Relaxed structures: R-3m CsICl2(10-11) on C2/m BaBiO3(111)

4 cells of CsICl2(10-11) on 2 of BaBiO3(111), with [1-10-1] along [1-32]; the film is strained by −1.6% and −2.4% in the plane and +1.5% along its normal. The learned potential PET-MAD placed the film on the substrate, for up to three pairs of terminations. DFT then relaxed up to 6 Å on each side of the interface, with the rest of the substrate held and the rest of the film rigid, and the same atoms of each slab alone.

The interface (32 Ba, 32 Bi, 32 Cl, 16 Cs, 16 I and 96 O atoms), relaxed in r2SCAN+rVV10:
224
Lattice="-6.0923 8.7178 0 -6.1671 -8.7178 0 0 0 60.48" pbc="T T F"
O -7.099 -4.512 7.645
O -10.913 -0.181 7.59
O -4.783 -0.181 7.59
O -7.061 4.206 7.645
Ba -6.09 -6.719 8.549
Bi -8.958 -4.551 8.478
Ba -6.053 1.999 8.549
Bi -8.921 4.167 8.478
Ba -5.993 -2.421 8.637
Ba -5.955 6.297 8.637
O -8.989 1.897 8.679
O -2.859 1.897 8.679
O -9.221 -2.288 8.841
O -3.091 -2.288 8.841
Bi -9.288 -0.18 8.785
Bi -3.158 -0.18 8.785
O -7.336 -0.225 9.575
O -1.207 -0.225 9.575
O -5.015 -4.773 10.045
O -4.977 3.945 10.045
O -8.095 -4.528 10.468
O -8.057 4.19 10.468
O -10.324 -0.067 10.565
O -4.195 -0.067 10.565
O -6.081 -2.434 11.473
O -6.043 6.284 11.473
Bi -6.271 -4.533 11.662
Ba -9.335 -2.45 11.692
Ba -3.205 -2.45 11.692
Bi -6.242 -0.19 11.687
Ba -9.299 2.105 11.7
Ba -3.169 2.105 11.7
Bi -6.234 4.185 11.662
Bi -6.204 8.528 11.687
O -6.499 -6.618 11.907
O -6.461 2.1 11.907
O -4.55 -4.547 12.909
O -4.513 4.171 12.909
O -8.071 -0.49 13.051
O -1.942 -0.49 13.051
O -7.514 -4.21 13.376
O -7.477 4.508 13.376
O -11.035 -0.153 13.517
O -4.906 -0.152 13.517
O -9.062 1.941 14.494
O -2.933 1.941 14.494
Ba -6.283 -6.722 14.726
Ba -6.245 1.996 14.726
Bi -3.194 -4.514 14.752
Ba -6.235 -2.305 14.778
Bi -9.305 -0.155 14.752
Bi -3.175 -0.155 14.752
Bi -3.156 4.204 14.752
Ba -6.197 6.412 14.778
O -9.547 -2.251 15.009
O -3.418 -2.251 15.009
O -7.574 -0.157 15.987
O -1.445 -0.157 15.987
O -5.003 -4.818 16.128
O -4.966 3.9 16.128
O -10.538 0.18 16.453
O -4.408 0.18 16.453
O -7.967 -4.48 16.594
O -7.93 4.237 16.594
O -5.994 -2.386 17.572
O -5.957 6.331 17.572
Bi -6.237 -4.483 17.829
Ba -9.307 -2.332 17.803
Ba -3.177 -2.332 17.803
Bi -6.218 -0.124 17.829
Bi -0.088 -0.124 17.829
Bi -6.199 4.235 17.829
Ba -9.259 2.085 17.855
Ba -3.129 2.084 17.855
O -6.479 -6.579 18.087
O -6.442 2.139 18.087
O -4.506 -4.485 19.064
O -4.469 4.233 19.064
O -8.027 -0.428 19.205
O -1.898 -0.428 19.205
O -7.47 -4.148 19.53
O -7.433 4.57 19.53
O -10.991 -0.091 19.672
O -4.862 -0.09 19.672
O -9.018 2.003 20.649
O -2.888 2.003 20.649
Ba -6.238 -6.66 20.88
Bi -3.15 -4.452 20.907
Ba -6.191 -2.243 20.933
Bi -9.261 -0.093 20.907
Bi -3.131 -0.093 20.907
Ba -6.201 2.058 20.88
Bi -3.112 4.266 20.907
Ba -6.153 6.474 20.933
O -9.503 -2.189 21.164
O -3.374 -2.189 21.164
O -7.53 -0.095 22.141
O -1.401 -0.095 22.141
O -4.959 -4.756 22.283
O -4.922 3.962 22.283
O -10.494 0.242 22.608
O -4.364 0.242 22.608
O -7.923 -4.418 22.749
O -7.886 4.299 22.749
O -5.95 -2.324 23.726
O -5.912 6.393 23.726
Bi -6.192 -4.421 23.984
Ba -9.263 -2.27 23.958
Ba -3.133 -2.27 23.958
Bi -6.174 -0.062 23.984
Bi -0.044 -0.062 23.984
Ba -9.215 2.146 24.01
Ba -3.085 2.146 24.01
Bi -6.155 4.297 23.984
O -6.435 -6.517 24.241
O -6.398 2.201 24.241
O -4.462 -4.423 25.219
O -4.425 4.295 25.219
O -7.983 -0.366 25.36
O -1.853 -0.366 25.36
O -7.426 -4.086 25.685
O -7.388 4.632 25.685
O -10.947 -0.029 25.826
O -4.817 -0.029 25.826
O -2.927 2.034 26.837
O -9.04 2.063 26.816
Bi -3.142 -4.378 27.04
Ba -6.153 -2.158 27.027
Bi -9.213 -0.034 27.042
Bi -3.079 4.314 27.041
Ba -6.213 -6.642 27.06
Bi -3.086 -0.05 27.095
Ba -6.146 2.146 27.05
Ba -6.116 6.59 27.055
O -9.311 -2.165 27.209
O -3.263 -2.138 27.319
O -5.075 -4.524 28.265
O -7.415 0.032 28.29
O -1.261 -0.003 28.27
O -4.956 4.286 28.375
O -10.42 0.084 28.705
O -4.364 0.182 28.789
O -8.017 4.098 28.94
O -8.07 -4.462 29.037
O -6.48 6.378 29.725
O -6.344 -2.272 29.768
Ba -9.229 -2.177 29.939
O -6.326 -6.517 30.008
Bi -6.229 -4.398 30.03
Bi -6.246 4.333 30.026
Bi -6.217 -0.012 30.106
Ba -9.483 2.224 30.052
Ba -3.252 -2.206 30.224
O -6.054 2.264 30.175
Bi -0.292 -0.054 30.262
Ba -3.162 2.152 30.363
O -2.13 -0.045 31.11
O -4.612 -4.38 31.212
O -8.332 0.054 31.179
O -4.668 4.623 31.467
Cl -7.85 -4.285 32.34
Cl -7.904 4.425 32.286
Cl -4.806 -0.389 32.714
I -5.006 6.31 32.66
I -8.276 0.841 33.003
Cl -11.682 -0.057 33.796
Cs -5.102 -5.479 34.03
Cs -5.202 2.721 34.441
Cs -2.243 -1.616 34.614
Cs -8.317 -2.023 35.081
Cl -8.355 1.55 35.932
Cl -2.115 1.554 35.974
Cl -5.199 -2.879 36.176
Cl -5.268 5.738 36.37
I -8.294 -4.989 37.239
I -5.225 -0.553 37.224
I -8.319 3.834 37.162
I -11.388 -0.624 37.382
Cl -5.27 -7.01 38.358
Cl -8.316 -2.651 38.358
Cl -2.187 -2.651 38.358
Cl -5.233 1.707 38.358
Cs -5.251 -3.849 39.805
Cs -8.297 0.509 39.805
Cs -2.167 0.51 39.805
Cs -5.213 4.868 39.805
Cl -8.316 -5.045 41.252
Cl -11.362 -0.686 41.252
Cl -5.232 -0.686 41.252
Cl -8.279 3.673 41.252
I -5.266 -7.09 42.312
I -8.313 -2.732 42.312
I -2.183 -2.732 42.312
I -5.229 1.627 42.312
Cl -5.261 -4.78 43.375
Cl -8.307 -0.421 43.375
Cl -2.177 -0.421 43.375
Cl -5.223 3.938 43.375
Cs -5.241 -1.619 44.821
Cs -8.287 2.74 44.821
Cs -2.158 2.74 44.821
Cs -5.204 7.099 44.821
Cl -5.26 -7.174 46.269
Cl -8.306 -2.815 46.269
Cl -2.177 -2.815 46.269
Cl -5.223 1.544 46.269
I -8.255 -0.499 47.287
I -5.171 3.86 47.287
I -5.282 -4.898 47.428
I -2.199 -0.539 47.428
Cl -8.239 1.839 48.299
Cl -5.156 6.198 48.299
Cl -5.268 -2.636 48.636
Cl -2.184 1.723 48.636
Cs -11.265 0.562 49.724
Cs -8.181 4.921 49.724
Cs -8.436 -3.577 49.964
Cs -5.353 0.781 49.964
Cl -8.209 -0.479 51.444
Cl -5.125 3.88 51.444
I -8.851 1.942 52.263
I -5.767 6.301 52.263
Cl -3.471 -4.446 52.802
Cl -0.387 -0.087 52.802

The strained slab of R-3m CsICl2(10-11) alone (32 Cl, 16 Cs and 16 I atoms), relaxed in r2SCAN+rVV10:
64
Lattice="-6.0923 8.7178 0 -6.1671 -8.7178 0 0 0 33.6" pbc="T T F"
I -8.262 2.569 6.718
I -5.178 6.936 6.711
Cl -3.683 -4.08 6.776
Cl -0.588 0.293 6.779
Cl -3.687 4.843 6.841
Cl -6.758 0.482 6.853
Cs -5.276 -6.217 8.933
Cs -2.204 -1.852 8.911
Cs -8.291 -1.752 8.963
Cs -5.209 2.614 8.974
Cl -5.261 -2.936 10.302
Cl -2.179 1.424 10.299
Cl -5.243 5.731 10.444
Cl -8.321 1.369 10.451
I -8.332 -4.994 11.398
I -11.4 -0.658 11.438
I -5.247 -0.636 11.399
I -8.314 3.7 11.439
Cl -5.283 -7.047 12.497
Cl -8.329 -2.688 12.497
Cl -2.2 -2.688 12.497
Cl -5.246 1.67 12.497
Cs -5.264 -3.886 13.944
Cs -8.31 0.472 13.944
Cs -2.18 0.473 13.944
Cs -5.227 4.831 13.944
Cl -8.329 -5.082 15.391
Cl -11.375 -0.723 15.391
Cl -5.246 -0.723 15.391
Cl -8.292 3.636 15.391
I -5.28 -7.127 16.451
I -8.326 -2.768 16.451
I -2.196 -2.768 16.451
I -5.242 1.59 16.451
Cl -5.274 -4.817 17.514
Cl -8.32 -0.458 17.514
Cl -2.19 -0.458 17.514
Cl -5.236 3.901 17.514
Cs -5.255 -1.656 18.96
Cs -8.301 2.703 18.96
Cs -2.171 2.703 18.96
Cs -5.217 7.062 18.96
Cl -5.273 -7.211 20.408
Cl -8.32 -2.852 20.408
Cl -2.19 -2.852 20.408
Cl -5.236 1.507 20.408
I -8.268 -0.535 21.426
I -5.184 3.823 21.426
I -5.296 -4.935 21.567
I -2.212 -0.576 21.567
Cl -8.253 1.802 22.438
Cl -5.169 6.161 22.438
Cl -5.281 -2.673 22.775
Cl -2.198 1.686 22.775
Cs -11.278 0.525 23.863
Cs -8.194 4.884 23.863
Cs -8.449 -3.614 24.103
Cs -5.366 0.744 24.103
Cl -8.222 -0.516 25.583
Cl -5.138 3.843 25.583
I -8.864 1.905 26.402
I -5.78 6.264 26.402
Cl -3.484 -4.483 26.941
Cl -0.4 -0.124 26.941

The interface (32 Ba, 32 Bi, 32 Cl, 16 Cs, 16 I and 96 O atoms), relaxed in r2SCAN+rVV10:
224
Lattice="-6.0923 8.7178 0 -6.1671 -8.7178 0 0 0 60.48" pbc="T T F"
O -4.74 -4.625 7.209
O -4.703 4.092 7.209
O -7.556 -4.495 7.403
O -7.519 4.223 7.403
Ba -6.242 -6.464 8.326
Ba -6.205 2.254 8.326
Ba -6.136 -2.682 8.437
Bi -9.246 4.151 8.426
Bi -3.116 4.151 8.426
Ba -6.098 6.036 8.437
Bi -9.252 -0.188 8.489
Bi -3.123 -0.188 8.489
O -9.07 2.045 8.734
O -2.94 2.045 8.734
O -9.467 -2.476 8.813
O -3.337 -2.476 8.813
O -7.332 -0.266 9.276
O -1.202 -0.266 9.276
O -4.95 -4.807 9.93
O -4.913 3.911 9.93
O -8.015 -4.504 10.301
O -10.354 -0.093 10.268
O -4.224 -0.093 10.268
O -7.978 4.214 10.301
O -6.077 -2.446 11.298
O -6.04 6.272 11.298
Bi -6.226 -0.205 11.447
Bi -6.189 8.513 11.447
Bi -6.274 -4.536 11.539
Ba -9.348 -2.435 11.514
Ba -3.218 -2.435 11.514
Ba -9.31 2.059 11.51
Ba -3.18 2.059 11.51
Bi -6.236 4.182 11.539
O -6.476 -6.623 11.714
O -6.439 2.095 11.714
O -4.55 -4.547 12.745
O -4.513 4.171 12.745
O -8.071 -0.49 12.886
O -1.942 -0.49 12.886
O -7.514 -4.21 13.211
O -7.477 4.508 13.211
O -11.035 -0.153 13.352
O -4.906 -0.152 13.352
O -9.062 1.941 14.33
O -2.933 1.941 14.33
Ba -6.283 -6.722 14.561
Bi -3.194 -4.514 14.587
Ba -6.235 -2.305 14.613
Bi -9.305 -0.155 14.587
Bi -3.175 -0.155 14.587
Ba -6.245 1.996 14.561
Bi -3.156 4.204 14.587
Ba -6.197 6.412 14.613
O -9.547 -2.251 14.845
O -3.418 -2.251 14.845
O -7.574 -0.157 15.822
O -1.445 -0.157 15.822
O -5.003 -4.818 15.963
O -4.966 3.9 15.963
O -10.538 0.18 16.288
O -4.408 0.18 16.288
O -7.967 -4.48 16.43
O -7.93 4.237 16.43
O -5.994 -2.386 17.407
O -5.957 6.331 17.407
Ba -9.307 -2.332 17.639
Ba -3.177 -2.332 17.639
Bi -6.237 -4.483 17.665
Bi -6.218 -0.124 17.665
Bi -0.088 -0.124 17.665
Ba -9.259 2.085 17.691
Ba -3.129 2.084 17.691
Bi -6.199 4.235 17.665
O -6.479 -6.579 17.922
O -6.442 2.139 17.922
O -4.506 -4.485 18.9
O -4.469 4.233 18.9
O -8.027 -0.428 19.041
O -1.898 -0.428 19.041
O -7.47 -4.148 19.366
O -7.433 4.57 19.366
O -10.991 -0.091 19.507
O -4.862 -0.09 19.507
O -9.018 2.003 20.485
O -2.888 2.003 20.485
Ba -6.238 -6.66 20.716
Bi -3.15 -4.452 20.742
Bi -9.261 -0.093 20.742
Bi -3.131 -0.093 20.742
Ba -6.201 2.058 20.716
Bi -3.112 4.266 20.742
Ba -6.191 -2.243 20.768
Ba -6.153 6.474 20.768
O -9.503 -2.189 20.999
O -3.374 -2.189 20.999
O -7.53 -0.095 21.977
O -1.401 -0.095 21.977
O -4.959 -4.756 22.118
O -4.922 3.962 22.118
O -10.494 0.242 22.443
O -4.364 0.242 22.443
O -7.923 -4.418 22.584
O -7.886 4.299 22.584
O -5.95 -2.324 23.562
O -5.912 6.393 23.562
Bi -6.192 -4.421 23.819
Ba -9.263 -2.27 23.793
Ba -3.133 -2.27 23.793
Bi -6.174 -0.062 23.819
Bi -0.044 -0.062 23.819
Ba -9.215 2.146 23.846
Ba -3.085 2.146 23.846
Bi -6.155 4.297 23.819
O -6.435 -6.517 24.077
O -6.398 2.201 24.077
O -4.462 -4.423 25.054
O -4.425 4.295 25.054
O -7.983 -0.366 25.196
O -1.853 -0.366 25.196
O -7.426 -4.086 25.521
O -7.388 4.632 25.521
O -10.947 -0.029 25.662
O -4.817 -0.029 25.662
O -2.853 2.033 26.647
O -8.973 2.05 26.654
Ba -6.067 6.499 26.843
Ba -6.206 -6.548 26.885
Ba -6.198 -2.165 26.855
Bi -9.219 -0.016 26.87
Bi -3.098 -0.043 26.871
Ba -6.105 2.111 26.902
Bi -9.188 4.331 26.923
O -3.371 -2.154 27.016
Bi -3.1 4.31 26.979
O -9.389 -2.091 27.135
O -7.465 -0.002 28.136
O -5.028 4.265 28.095
O -1.389 -0.333 28.158
O -4.948 -4.576 28.371
O -4.394 0.174 28.541
O -10.519 0.449 28.567
O -8.019 -4.253 28.824
O -7.926 4.444 28.949
O -6.127 -2.15 29.546
O -6.816 -6.753 29.614
O -5.614 6.749 29.562
Ba -3.376 -2.095 29.746
O -6.176 2.108 29.728
Bi -6.157 -8.702 29.793
Ba -9.127 -1.95 29.94
Bi -6.146 -0.023 29.939
Bi -6.06 4.342 29.946
Bi -6.312 -4.398 29.965
Ba -8.954 2.088 30.109
Ba -3.144 1.781 30.795
O -7.824 -0.028 31.058
O -1.563 -0.457 31.234
O -4.669 -0.227 31.287
O -10.927 0.439 31.444
Cl -3.478 4.598 31.971
I -7.442 6.566 32.324
I -5.324 -6.586 32.532
Cl -7.57 3.61 32.67
Cl -5.887 -4.013 33.459
Cl -2.878 1.215 33.773
Cs -5.949 -0.28 34.001
Cs -2.914 4.15 35.259
Cs -3.229 -4.552 35.444
Cs -0.24 -0.161 35.434
Cl -9.104 -1.184 36.133
Cl -6.106 3.033 36.412
Cl -3.301 -1.387 36.57
Cl -6.228 -5.82 36.756
I -9.166 0.951 37.507
I -6.128 5.269 37.574
I -6.243 -3.453 37.74
I -3.233 0.897 37.683
Cl -6.213 -1.157 38.771
Cl -9.259 3.202 38.771
Cl -3.129 3.202 38.771
Cl -6.175 7.561 38.771
Cs -6.231 -6.714 40.218
Cs -9.277 -2.355 40.218
Cs -3.147 -2.355 40.218
Cs -6.193 2.004 40.218
Cl -6.212 -3.55 41.665
Cl -9.258 0.808 41.665
Cl -3.129 0.808 41.665
Cl -6.175 5.167 41.665
I -6.209 -1.237 42.725
I -9.255 3.122 42.725
I -3.125 3.122 42.725
I -6.171 7.481 42.725
Cl -6.24 -7.644 43.787
Cl -9.287 -3.285 43.787
Cl -3.157 -3.285 43.787
Cl -6.203 1.074 43.787
Cs -6.221 -4.483 45.234
Cs -9.267 -0.125 45.234
Cs -3.138 -0.125 45.234
Cs -6.184 4.234 45.234
Cl -6.203 -1.32 46.682
Cl -9.249 3.039 46.682
Cl -3.119 3.039 46.682
Cl -6.165 7.398 46.682
I -6.188 -7.721 47.7
I -3.105 -3.363 47.7
I -9.308 -3.403 47.841
I -6.225 0.956 47.841
Cl -6.173 -5.384 48.711
Cl -3.09 -1.025 48.711
Cl -9.294 -1.141 49.049
Cl -6.21 3.218 49.049
Cs -6.115 -2.302 50.137
Cs -3.031 2.057 50.137
Cs -9.379 2.276 50.377
Cs -6.295 6.635 50.377
Cl -6.142 -7.702 51.857
Cl -3.059 -3.343 51.857
I -6.784 -5.281 52.676
I -3.701 -0.922 52.676
Cl -7.497 -2.951 53.215
Cl -4.413 1.408 53.215

The interface (32 Ba, 32 Bi, 32 Cl, 16 Cs, 16 I and 96 O atoms), relaxed in r2SCAN+rVV10:
224
Lattice="-6.0923 8.7178 0 -6.1671 -8.7178 0 0 0 60.48" pbc="T T F"
O -4.74 -4.625 7.041
O -4.703 4.092 7.041
O -7.556 -4.495 7.235
O -7.519 4.223 7.235
Ba -6.242 -6.464 8.158
Ba -6.205 2.254 8.158
Ba -6.136 -2.682 8.269
Bi -9.252 -0.188 8.321
Bi -3.123 -0.188 8.321
Bi -9.246 4.151 8.258
Bi -3.116 4.151 8.258
Ba -6.098 6.036 8.269
O -9.467 -2.476 8.645
O -3.337 -2.476 8.645
O -9.07 2.045 8.566
O -2.94 2.045 8.566
O -7.332 -0.266 9.108
O -1.202 -0.266 9.108
O -4.95 -4.807 9.762
O -4.913 3.911 9.762
O -8.015 -4.504 10.133
O -10.354 -0.093 10.1
O -4.224 -0.093 10.1
O -7.978 4.214 10.133
O -6.077 -2.446 11.13
O -6.04 6.272 11.13
Ba -9.348 -2.435 11.346
Ba -3.218 -2.435 11.346
Bi -6.226 -0.205 11.279
Ba -9.31 2.059 11.342
Ba -3.18 2.059 11.342
Bi -6.189 8.513 11.279
Bi -6.274 -4.536 11.371
Bi -6.236 4.182 11.371
O -6.476 -6.623 11.546
O -6.439 2.095 11.546
O -4.55 -4.547 12.577
O -4.513 4.171 12.577
O -8.071 -0.49 12.718
O -1.942 -0.49 12.718
O -7.514 -4.21 13.043
O -7.477 4.508 13.043
O -11.035 -0.153 13.184
O -4.906 -0.152 13.184
O -9.062 1.941 14.162
O -2.933 1.941 14.162
Ba -6.283 -6.722 14.393
Bi -3.194 -4.514 14.419
Ba -6.235 -2.305 14.445
Bi -9.305 -0.155 14.419
Bi -3.175 -0.155 14.419
Ba -6.245 1.996 14.393
Bi -3.156 4.204 14.419
Ba -6.197 6.412 14.445
O -9.547 -2.251 14.677
O -3.418 -2.251 14.677
O -7.574 -0.157 15.654
O -1.445 -0.157 15.654
O -5.003 -4.818 15.795
O -4.966 3.9 15.795
O -10.538 0.18 16.12
O -4.408 0.18 16.12
O -7.967 -4.48 16.262
O -7.93 4.237 16.262
O -5.994 -2.386 17.239
O -5.957 6.331 17.239
Bi -6.237 -4.483 17.497
Ba -9.307 -2.332 17.47
Ba -3.177 -2.332 17.47
Bi -6.218 -0.124 17.497
Bi -0.088 -0.124 17.497
Ba -9.259 2.085 17.523
Ba -3.129 2.084 17.523
Bi -6.199 4.235 17.497
O -6.479 -6.579 17.754
O -6.442 2.139 17.754
O -4.506 -4.485 18.732
O -4.469 4.233 18.732
O -8.027 -0.428 18.873
O -1.898 -0.428 18.873
O -7.47 -4.148 19.198
O -7.433 4.57 19.198
O -10.991 -0.091 19.339
O -4.862 -0.09 19.339
O -9.018 2.003 20.317
O -2.888 2.003 20.317
Ba -6.238 -6.66 20.548
Ba -6.201 2.058 20.548
Bi -3.15 -4.452 20.574
Ba -6.191 -2.243 20.6
Bi -9.261 -0.093 20.574
Bi -3.131 -0.093 20.574
Bi -3.112 4.266 20.574
Ba -6.153 6.474 20.6
O -9.503 -2.189 20.831
O -3.374 -2.189 20.831
O -7.53 -0.095 21.809
O -1.401 -0.095 21.809
O -4.959 -4.756 21.95
O -4.922 3.962 21.95
O -10.494 0.242 22.275
O -4.364 0.242 22.275
O -7.923 -4.418 22.416
O -7.886 4.299 22.416
O -5.95 -2.324 23.394
O -5.912 6.393 23.394
Ba -9.263 -2.27 23.625
Ba -3.133 -2.27 23.625
Bi -6.192 -4.421 23.651
Bi -6.174 -0.062 23.651
Bi -0.044 -0.062 23.651
Ba -9.215 2.146 23.678
Ba -3.085 2.146 23.678
Bi -6.155 4.297 23.651
O -6.435 -6.517 23.909
O -6.398 2.201 23.909
O -4.462 -4.423 24.886
O -4.425 4.295 24.886
O -7.983 -0.366 25.028
O -1.853 -0.366 25.028
O -7.426 -4.086 25.353
O -7.388 4.632 25.353
O -10.947 -0.029 25.494
O -4.817 -0.029 25.494
O -9.025 2.037 26.534
Ba -6.12 -2.186 26.648
O -2.903 2.045 26.568
Ba -6.18 -6.625 26.708
Bi -9.223 -0.054 26.706
Bi -3.089 -0.038 26.713
Ba -6.14 2.147 26.72
Ba -6.113 6.548 26.748
Bi -3.123 -4.401 26.774
Bi -3.08 4.359 26.798
O -9.422 -2.144 26.95
O -3.26 -2.117 26.96
O -5.088 -4.484 27.895
O -7.409 -0.086 27.855
O -1.328 -0.063 27.953
O -4.979 4.22 28.097
O -10.522 0.17 28.37
O -4.394 0.288 28.438
O -8.062 4.333 28.699
O -8.016 -4.284 28.855
O -5.808 -2.06 29.341
O -6.332 -6.611 29.5
O -6.081 6.603 29.501
O -6.363 2.042 29.55
Bi -6.12 -4.356 29.706
Ba -3.06 -1.998 29.747
Bi -6.203 -0.038 29.652
Bi -0.034 0.014 29.786
Bi -6.256 4.295 29.782
Ba -9.391 -2.047 29.897
Ba -2.985 2.056 29.93
Ba -9.226 1.904 30.046
O -7.84 -0.144 30.81
O -1.735 -0.065 30.88
O -10.8 -0.039 31.144
O -4.534 0.071 31.11
Cl -4.131 4.32 32.033
Cl -8.953 4.429 32.039
Cl -7.203 -2.641 32.257
I -4.334 -0.197 33.048
I -6.934 -5.011 33.118
Cs -6.383 6.982 33.102
Cl -6.761 -7.328 34.176
Cs -9.96 2.957 35.127
Cs -3.687 2.931 35.247
Cs -7.044 -1.486 35.368
Cl -10.232 -0.403 36.195
Cl -3.743 -0.386 36.208
Cl -6.864 4.006 36.288
Cl -6.906 -4.52 36.805
I -10.128 -2.58 37.498
I -3.779 -2.6 37.49
I -6.899 1.785 37.499
I -6.937 -6.885 37.786
Cl -3.876 -4.849 38.715
Cl -6.922 -0.49 38.715
Cl -0.793 -0.49 38.715
Cl -3.839 3.869 38.715
Cs -6.942 -3.651 40.162
Cs -9.988 0.708 40.162
Cs -3.858 0.708 40.162
Cs -6.904 5.067 40.162
Cl -6.96 -6.814 41.609
Cl -10.006 -2.456 41.609
Cl -3.876 -2.455 41.609
Cl -6.923 1.903 41.609
I -3.88 -4.769 42.669
I -6.926 -0.41 42.669
I -0.796 -0.41 42.669
I -3.842 3.949 42.669
Cl -6.932 -2.72 43.732
Cl -9.978 1.638 43.732
Cl -3.848 1.638 43.732
Cl -6.895 5.997 43.732
Cs -6.951 -5.881 45.178
Cs -9.997 -1.523 45.178
Cs -3.868 -1.522 45.178
Cs -6.914 2.836 45.178
Cl -3.886 -4.686 46.626
Cl -6.932 -0.327 46.626
Cl -0.802 -0.327 46.626
Cl -3.849 4.032 46.626
I -6.971 -2.651 47.642
I -3.887 1.708 47.642
I -9.963 1.769 47.813
I -6.88 6.128 47.813
Cl -6.973 -4.993 48.646
Cl -3.89 -0.634 48.646
Cl -9.98 -0.477 49.048
Cl -6.897 3.882 49.048
Cs -4.026 -3.71 50.163
Cs -6.779 0.453 50.214
Cs -0.942 0.649 50.163
Cs -3.695 4.812 50.214
Cl -7.079 -2.596 51.745
Cl -3.995 1.763 51.745
I -6.6 -5.031 52.666
I -3.516 -0.672 52.666
Cl -6.073 -7.366 53.346
Cl -2.99 -3.007 53.346

The strained slab of R-3m CsICl2(10-11) alone (32 Cl, 16 Cs and 16 I atoms), relaxed in r2SCAN+rVV10:
64
Lattice="-6.0923 8.7178 0 -6.1671 -8.7178 0 0 0 34.56" pbc="T T F"
Cl -8.016 -2.089 6.706
Cl -4.911 2.263 6.699
I -7.355 -4.395 7.346
I -4.259 -0.044 7.342
Cl -6.782 -6.835 8.256
Cl -3.699 -2.485 8.258
Cs -3.942 -5.568 9.62
Cs -0.863 -1.204 9.611
Cs -6.744 -1.423 9.792
Cs -3.664 2.934 9.794
Cl -9.972 -0.241 10.961
Cl -6.887 4.119 10.962
Cl -6.868 -4.482 11.306
Cl -3.785 -0.122 11.307
I -9.998 -2.501 12.154
I -6.915 1.858 12.155
I -6.886 -6.812 12.303
I -3.803 -2.453 12.303
Cl -3.858 -4.782 13.322
Cl -6.904 -0.423 13.322
Cl -0.774 -0.423 13.322
Cl -3.821 3.936 13.322
Cs -6.923 -3.584 14.769
Cs -9.969 0.775 14.769
Cs -3.84 0.775 14.769
Cs -6.886 5.134 14.769
Cl -6.942 -6.747 16.216
Cl -9.988 -2.388 16.216
Cl -3.858 -2.388 16.216
Cl -6.904 1.971 16.216
I -3.861 -4.702 17.276
I -6.908 -0.343 17.276
I -0.778 -0.343 17.276
I -3.824 4.016 17.276
Cl -6.914 -2.653 18.339
Cl -9.96 1.706 18.339
Cl -3.83 1.706 18.339
Cl -6.876 6.064 18.339
Cs -6.933 -5.814 19.786
Cs -9.979 -1.455 19.786
Cs -3.849 -1.455 19.786
Cs -6.895 2.904 19.786
Cl -3.868 -4.619 21.233
Cl -6.914 -0.26 21.233
Cl -0.784 -0.26 21.233
Cl -3.83 4.099 21.233
I -6.952 -2.584 22.249
I -3.869 1.775 22.249
I -9.945 1.836 22.42
I -6.861 6.195 22.42
Cl -6.955 -4.926 23.253
Cl -3.871 -0.567 23.253
Cl -9.962 -0.41 23.656
Cl -6.878 3.949 23.656
Cs -4.007 -3.643 24.77
Cs -6.76 0.52 24.821
Cs -0.924 0.716 24.77
Cs -3.677 4.879 24.821
Cl -7.06 -2.529 26.352
Cl -3.977 1.83 26.352
I -6.582 -4.964 27.273
I -3.498 -0.605 27.273
Cl -6.055 -7.299 27.953
Cl -2.971 -2.94 27.953
